Relaxed structures: BaAu3Ge

In BaAu3Ge, one Au atom in 18 (4-fold site) was replaced by Ni, Zn or Ag. All runs used one cell of 30 atoms, in which the atoms and the lattice relaxed.

BaAu3Ge (C2/m), relaxed in r2SCAN:
{"group": "C2/m", "cell": {"a": 9.227, "b": 9.261, "c": 5.501, "beta": 90.08}, "sites": [["Au", "2c", 0, 0, 0.5], ["Au", "2d", 0, 0.5, 0.5], ["Au", "4f", 0.25, 0.25, 0.5], ["Au", "4i", 0.25, 0.5, 0.8239], ["Ba", "4g", 0, 0.25, 0], ["Ge", "4i", 0.2499, 0.5, 0.2865]]}

BaAu3Ge (C2/m), relaxed in r2SCAN+rVV10:
{"group": "C2/m", "cell": {"a": 9.142, "b": 9.174, "c": 5.488, "beta": 90.07}, "sites": [["Au", "2c", 0, 0, 0.5], ["Au", "2d", 0, 0.5, 0.5], ["Au", "4f", 0.25, 0.25, 0.5], ["Au", "4i", 0.25, 0.5, 0.8221], ["Ba", "4g", 0, 0.2499, 0], ["Ge", "4i", 0.2499, 0.5, 0.2829]]}

BaAu3Ge (C2/m), relaxed in HSE06:
{"group": "C2/m", "cell": {"a": 9.256, "b": 9.285, "c": 5.51, "beta": 90.04}, "sites": [["Au", "2c", 0, 0, 0.5], ["Au", "2d", 0, 0.5, 0.5], ["Au", "4f", 0.25, 0.25, 0.5], ["Au", "4i", 0.2499, 0.5, 0.8243], ["Ba", "4g", 0, 0.2499, 0], ["Ge", "4i", 0.25, 0.5, 0.2894]]}

BaAu3Ge (C2/m), relaxed in HISS:
{"group": "C2/m", "cell": {"a": 9.236, "b": 9.263, "c": 5.501, "beta": 90.04}, "sites": [["Au", "2c", 0, 0, 0.5], ["Au", "2d", 0, 0.5, 0.5], ["Au", "4f", 0.25, 0.25, 0.5], ["Au", "4i", 0.25, 0.5, 0.8254], ["Ba", "4g", 0, 0.2499, 0], ["Ge", "4i", 0.25, 0.5, 0.291]]}

Ni substituting for Au (4-fold site) in BaAu3Ge (C2/m), 1 in 18, relaxed in r2SCAN:
{"group": "C2/m", "cell": {"a": 14.385, "b": 9.186, "c": 10.642, "beta": 98.29}, "sites": [["Au", "2d", 0, 0.5, 0.5], ["Au", "4e", 0.25, 0.25, 0], ["Au", "4i", 0.0326, 0, 0.7604], ["Au", "4i", 0.14, 0.5, 0.8903], ["Au", "4i", 0.1619, 0, 0.1739], ["Au", "4i", 0.1668, 0.5, 0.1621], ["Au", "4i", 0.1923, 0.5, 0.4419], ["Au", "8j", 0.0623, 0.2478, 0.3677], ["Ba", "4g", 0, 0.2462, 0], ["Ba", "8j", 0.1788, 0.2525, 0.673], ["Ge", "4i", 0.0161, 0.5, 0.2597], ["Ge", "4i", 0.1456, 0, 0.4119], ["Ge", "4i", 0.1758, 0, 0.9328], ["Ni", "2c", 0, 0, 0.5]]}

Ni substituting for Au (4-fold site) in BaAu3Ge (C2/m), 1 in 18, relaxed in PBEsol:
{"group": "C2/m", "cell": {"a": 14.212, "b": 9.061, "c": 10.533, "beta": 98.06}, "sites": [["Au", "2d", 0, 0.5, 0.5], ["Au", "4e", 0.25, 0.25, 0], ["Au", "4i", 0.0288, 0, 0.7604], ["Au", "4i", 0.1425, 0.5, 0.8908], ["Au", "4i", 0.163, 0, 0.1738], ["Au", "4i", 0.1675, 0.5, 0.1616], ["Au", "4i", 0.1903, 0.5, 0.4387], ["Au", "8j", 0.0626, 0.2477, 0.3691], ["Ba", "4g", 0, 0.2471, 0], ["Ba", "8j", 0.1782, 0.2523, 0.6728], ["Ge", "4i", 0.0145, 0.5, 0.2572], ["Ge", "4i", 0.1487, 0, 0.4143], ["Ge", "4i", 0.173, 0, 0.9306], ["Ni", "2c", 0, 0, 0.5]]}

Ni substituting for Au (4-fold site) in BaAu3Ge (C2/m), 1 in 18, relaxed in r2SCAN+rVV10:
{"group": "C2/m", "cell": {"a": 14.296, "b": 9.101, "c": 10.571, "beta": 97.89}, "sites": [["Au", "2d", 0, 0.5, 0.5], ["Au", "4e", 0.25, 0.25, 0], ["Au", "4i", 0.0312, 0, 0.7602], ["Au", "4i", 0.1411, 0.5, 0.8903], ["Au", "4i", 0.1622, 0, 0.1742], ["Au", "4i", 0.1672, 0.5, 0.1619], ["Au", "4i", 0.1914, 0.5, 0.441], ["Au", "8j", 0.0631, 0.2478, 0.3668], ["Ba", "4g", 0, 0.2466, 0], ["Ba", "8j", 0.1783, 0.2525, 0.6727], ["Ge", "4i", 0.0151, 0.5, 0.2581], ["Ge", "4i", 0.1473, 0, 0.4138], ["Ge", "4i", 0.1741, 0, 0.9317], ["Ni", "2c", 0, 0, 0.5]]}

Ni substituting for Au (4-fold site) in BaAu3Ge (C2/m), 1 in 18, relaxed in HSE06:
{"group": "C2/m", "cell": {"a": 14.366, "b": 9.251, "c": 10.679, "beta": 98.73}, "sites": [["Au", "2d", 0, 0.5, 0.5], ["Au", "4e", 0.25, 0.25, 0], ["Au", "4i", 0.0306, 0, 0.7627], ["Au", "4i", 0.1409, 0.5, 0.8901], ["Au", "4i", 0.1635, 0, 0.1736], ["Au", "4i", 0.1665, 0.5, 0.1621], ["Au", "4i", 0.1929, 0.5, 0.4426], ["Au", "8j", 0.065, 0.2491, 0.3633], ["Ba", "4g", 0, 0.247, 0], ["Ba", "8j", 0.1766, 0.2512, 0.6714], ["Ge", "4i", 0.0162, 0.5, 0.2607], ["Ge", "4i", 0.1441, 0, 0.4095], ["Ge", "4i", 0.1772, 0, 0.9332], ["Ni", "2c", 0, 0, 0.5]]}

Ni substituting for Au (4-fold site) in BaAu3Ge (C2/m), 1 in 18, relaxed in HISS:
{"group": "C2/m", "cell": {"a": 14.328, "b": 9.241, "c": 10.661, "beta": 98.81}, "sites": [["Au", "2d", 0, 0.5, 0.5], ["Au", "4e", 0.25, 0.25, 0], ["Au", "4i", 0.03, 0, 0.7638], ["Au", "4i", 0.1406, 0.5, 0.8897], ["Au", "4i", 0.1642, 0, 0.173], ["Au", "4i", 0.1664, 0.5, 0.1622], ["Au", "4i", 0.1934, 0.5, 0.4433], ["Au", "8j", 0.0661, 0.2495, 0.3614], ["Ba", "4g", 0, 0.2472, 0], ["Ba", "8j", 0.1758, 0.2508, 0.6709], ["Ge", "4i", 0.0167, 0.5, 0.2614], ["Ge", "4i", 0.1433, 0, 0.4079], ["Ge", "4i", 0.1778, 0, 0.933], ["Ni", "2c", 0, 0, 0.5]]}

Zn substituting for Au (4-fold site) in BaAu3Ge (C2/m), 1 in 18, relaxed in r2SCAN:
{"group": "C2/m", "cell": {"a": 14.477, "b": 9.175, "c": 10.643, "beta": 97.88}, "sites": [["Au", "2d", 0, 0.5, 0.5], ["Au", "4e", 0.25, 0.25, 0], ["Au", "4i", 0.0305, 0, 0.7613], ["Au", "4i", 0.1403, 0.5, 0.8906], ["Au", "4i", 0.1637, 0, 0.1698], ["Au", "4i", 0.1662, 0.5, 0.1623], ["Au", "4i", 0.189, 0.5, 0.4405], ["Au", "8j", 0.0714, 0.2477, 0.3564], ["Ba", "4g", 0, 0.247, 0], ["Ba", "8j", 0.1762, 0.2523, 0.6728], ["Ge", "4i", 0.0145, 0.5, 0.2589], ["Ge", "4i", 0.1552, 0, 0.4107], ["Ge", "4i", 0.1757, 0, 0.9302], ["Zn", "2c", 0, 0, 0.5]]}

Zn substituting for Au (4-fold site) in BaAu3Ge (C2/m), 1 in 18, relaxed in PBEsol:
{"group": "C2/m", "cell": {"a": 14.31, "b": 9.046, "c": 10.53, "beta": 97.64}, "sites": [["Au", "2d", 0, 0.5, 0.5], ["Au", "4e", 0.25, 0.25, 0], ["Au", "4i", 0.0261, 0, 0.7619], ["Au", "4i", 0.1427, 0.5, 0.8916], ["Au", "4i", 0.1647, 0, 0.1684], ["Au", "4i", 0.1666, 0.5, 0.1623], ["Au", "4i", 0.188, 0.5, 0.4381], ["Au", "8j", 0.072, 0.2482, 0.3569], ["Ba", "4g", 0, 0.2481, 0], ["Ba", "8j", 0.1751, 0.2519, 0.6724], ["Ge", "4i", 0.0123, 0.5, 0.2564], ["Ge", "4i", 0.1579, 0, 0.4108], ["Ge", "4i", 0.173, 0, 0.9267], ["Zn", "2c", 0, 0, 0.5]]}

Zn substituting for Au (4-fold site) in BaAu3Ge (C2/m), 1 in 18, relaxed in r2SCAN+rVV10:
{"group": "C2/m", "cell": {"a": 14.388, "b": 9.097, "c": 10.571, "beta": 97.56}, "sites": [["Au", "2d", 0, 0.5, 0.5], ["Au", "4e", 0.25, 0.25, 0], ["Au", "4i", 0.0292, 0, 0.7615], ["Au", "4i", 0.1413, 0.5, 0.8909], ["Au", "4i", 0.1637, 0, 0.1696], ["Au", "4i", 0.1663, 0.5, 0.1625], ["Au", "4i", 0.1888, 0.5, 0.4399], ["Au", "8j", 0.0717, 0.2479, 0.3558], ["Ba", "4g", 0, 0.2474, 0], ["Ba", "8j", 0.1757, 0.2523, 0.6725], ["Ge", "4i", 0.0132, 0.5, 0.2576], ["Ge", "4i", 0.1561, 0, 0.4116], ["Ge", "4i", 0.1744, 0, 0.9288], ["Zn", "2c", 0, 0, 0.5]]}

Zn substituting for Au (4-fold site) in BaAu3Ge (C2/m), 1 in 18, relaxed in HSE06:
{"group": "C2/m", "cell": {"a": 14.497, "b": 9.212, "c": 10.678, "beta": 98.12}, "sites": [["Au", "2d", 0, 0.5, 0.5], ["Au", "4e", 0.25, 0.25, 0], ["Au", "4i", 0.0293, 0, 0.7628], ["Au", "4i", 0.1402, 0.5, 0.89], ["Au", "4i", 0.165, 0, 0.1695], ["Au", "4i", 0.1665, 0.5, 0.1621], ["Au", "4i", 0.1887, 0.5, 0.4401], ["Au", "8j", 0.0729, 0.2476, 0.3543], ["Ba", "4g", 0, 0.2474, 0], ["Ba", "8j", 0.1753, 0.2517, 0.6721], ["Ge", "4i", 0.0156, 0.5, 0.2601], ["Ge", "4i", 0.1557, 0, 0.4093], ["Ge", "4i", 0.1765, 0, 0.9307], ["Zn", "2c", 0, 0, 0.5]]}

Zn substituting for Au (4-fold site) in BaAu3Ge (C2/m), 1 in 18, relaxed in HISS:
{"group": "C2/m", "cell": {"a": 14.456, "b": 9.204, "c": 10.66, "beta": 98.29}, "sites": [["Au", "2d", 0, 0.5, 0.5], ["Au", "4e", 0.25, 0.25, 0], ["Au", "4i", 0.0297, 0, 0.7629], ["Au", "4i", 0.1399, 0.5, 0.8895], ["Au", "4i", 0.1649, 0, 0.1698], ["Au", "4i", 0.1665, 0.5, 0.1617], ["Au", "4i", 0.1889, 0.5, 0.4402], ["Au", "8j", 0.0729, 0.2477, 0.3541], ["Ba", "4g", 0, 0.2473, 0], ["Ba", "8j", 0.1754, 0.2516, 0.672], ["Ge", "4i", 0.0164, 0.5, 0.2608], ["Ge", "4i", 0.1548, 0, 0.409], ["Ge", "4i", 0.1771, 0, 0.9316], ["Zn", "2c", 0, 0, 0.5]]}

Ag substituting for Au (4-fold site) in BaAu3Ge (C2/m), 1 in 18, relaxed in r2SCAN:
{"group": "C2/m", "cell": {"a": 14.442, "b": 9.207, "c": 10.764, "beta": 99.31}, "sites": [["Ag", "2c", 0, 0, 0.5], ["Au", "2d", 0, 0.5, 0.5], ["Au", "4e", 0.25, 0.25, 0], ["Au", "4i", 0.0241, 0, 0.7727], ["Au", "4i", 0.1394, 0.5, 0.8921], ["Au", "4i", 0.1661, 0.5, 0.1653], ["Au", "4i", 0.1681, 0, 0.1625], ["Au", "4i", 0.1917, 0.5, 0.4421], ["Au", "8j", 0.074, 0.2488, 0.3528], ["Ba", "4g", 0, 0.2494, 0], ["Ba", "8j", 0.1726, 0.2513, 0.6713], ["Ge", "4i", 0.0151, 0.5, 0.2612], ["Ge", "4i", 0.1557, 0, 0.3971], ["Ge", "4i", 0.178, 0, 0.9257]]}

Ag substituting for Au (4-fold site) in BaAu3Ge (C2/m), 1 in 18, relaxed in PBEsol:
{"group": "C2/m", "cell": {"a": 14.28, "b": 9.078, "c": 10.633, "beta": 98.89}, "sites": [["Ag", "2c", 0, 0, 0.5], ["Au", "2d", 0, 0.5, 0.5], ["Au", "4e", 0.25, 0.25, 0], ["Au", "4i", 0.0212, 0, 0.7714], ["Au", "4i", 0.1417, 0.5, 0.8943], ["Au", "4i", 0.1667, 0.5, 0.1658], ["Au", "4i", 0.1684, 0, 0.1629], ["Au", "4i", 0.19, 0.5, 0.4397], ["Au", "8j", 0.0745, 0.2494, 0.3526], ["Ba", "4g", 0, 0.2495, 0], ["Ba", "8j", 0.1719, 0.2512, 0.671], ["Ge", "4i", 0.0124, 0.5, 0.2583], ["Ge", "4i", 0.1579, 0, 0.4003], ["Ge", "4i", 0.1753, 0, 0.9233]]}

Ag substituting for Au (4-fold site) in BaAu3Ge (C2/m), 1 in 18, relaxed in r2SCAN+rVV10:
{"group": "C2/m", "cell": {"a": 14.357, "b": 9.124, "c": 10.682, "beta": 98.89}, "sites": [["Ag", "2c", 0, 0, 0.5], ["Au", "2d", 0, 0.5, 0.5], ["Au", "4e", 0.25, 0.25, 0], ["Au", "4i", 0.0229, 0, 0.7724], ["Au", "4i", 0.1404, 0.5, 0.8927], ["Au", "4i", 0.1663, 0.5, 0.1654], ["Au", "4i", 0.1681, 0, 0.1628], ["Au", "4i", 0.1909, 0.5, 0.4411], ["Au", "8j", 0.0745, 0.249, 0.352], ["Ba", "4g", 0, 0.2495, 0], ["Ba", "8j", 0.1721, 0.2511, 0.671], ["Ge", "4i", 0.0136, 0.5, 0.2596], ["Ge", "4i", 0.157, 0, 0.399], ["Ge", "4i", 0.1766, 0, 0.9246]]}

Ag substituting for Au (4-fold site) in BaAu3Ge (C2/m), 1 in 18, relaxed in HSE06:
{"group": "C2/m", "cell": {"a": 14.459, "b": 9.247, "c": 10.799, "beta": 99.53}, "sites": [["Ag", "2c", 0, 0, 0.5], ["Au", "2d", 0, 0.5, 0.5], ["Au", "4e", 0.25, 0.25, 0], ["Au", "4i", 0.0233, 0, 0.7735], ["Au", "4i", 0.1391, 0.5, 0.8925], ["Au", "4i", 0.1663, 0.5, 0.1658], ["Au", "4i", 0.1692, 0, 0.1619], ["Au", "4i", 0.1919, 0.5, 0.4424], ["Au", "8j", 0.0754, 0.2492, 0.3508], ["Ba", "4g", 0, 0.2496, 0], ["Ba", "8j", 0.1719, 0.2515, 0.671], ["Ge", "4i", 0.0159, 0.5, 0.2623], ["Ge", "4i", 0.1549, 0, 0.3953], ["Ge", "4i", 0.179, 0, 0.9258]]}

Ag substituting for Au (4-fold site) in BaAu3Ge (C2/m), 1 in 18, relaxed in HISS:
{"group": "C2/m", "cell": {"a": 14.428, "b": 9.227, "c": 10.785, "beta": 99.59}, "sites": [["Ag", "2c", 0, 0, 0.5], ["Au", "2d", 0, 0.5, 0.5], ["Au", "4e", 0.25, 0.25, 0], ["Au", "4i", 0.0231, 0, 0.7737], ["Au", "4i", 0.1386, 0.5, 0.8921], ["Au", "4i", 0.1665, 0.5, 0.166], ["Au", "4i", 0.1697, 0, 0.1613], ["Au", "4i", 0.1924, 0.5, 0.443], ["Au", "8j", 0.0755, 0.2493, 0.3508], ["Ba", "4g", 0, 0.2496, 0], ["Ba", "8j", 0.1719, 0.2514, 0.671], ["Ge", "4i", 0.0167, 0.5, 0.263], ["Ge", "4i", 0.1545, 0, 0.3938], ["Ge", "4i", 0.1793, 0, 0.9258]]}
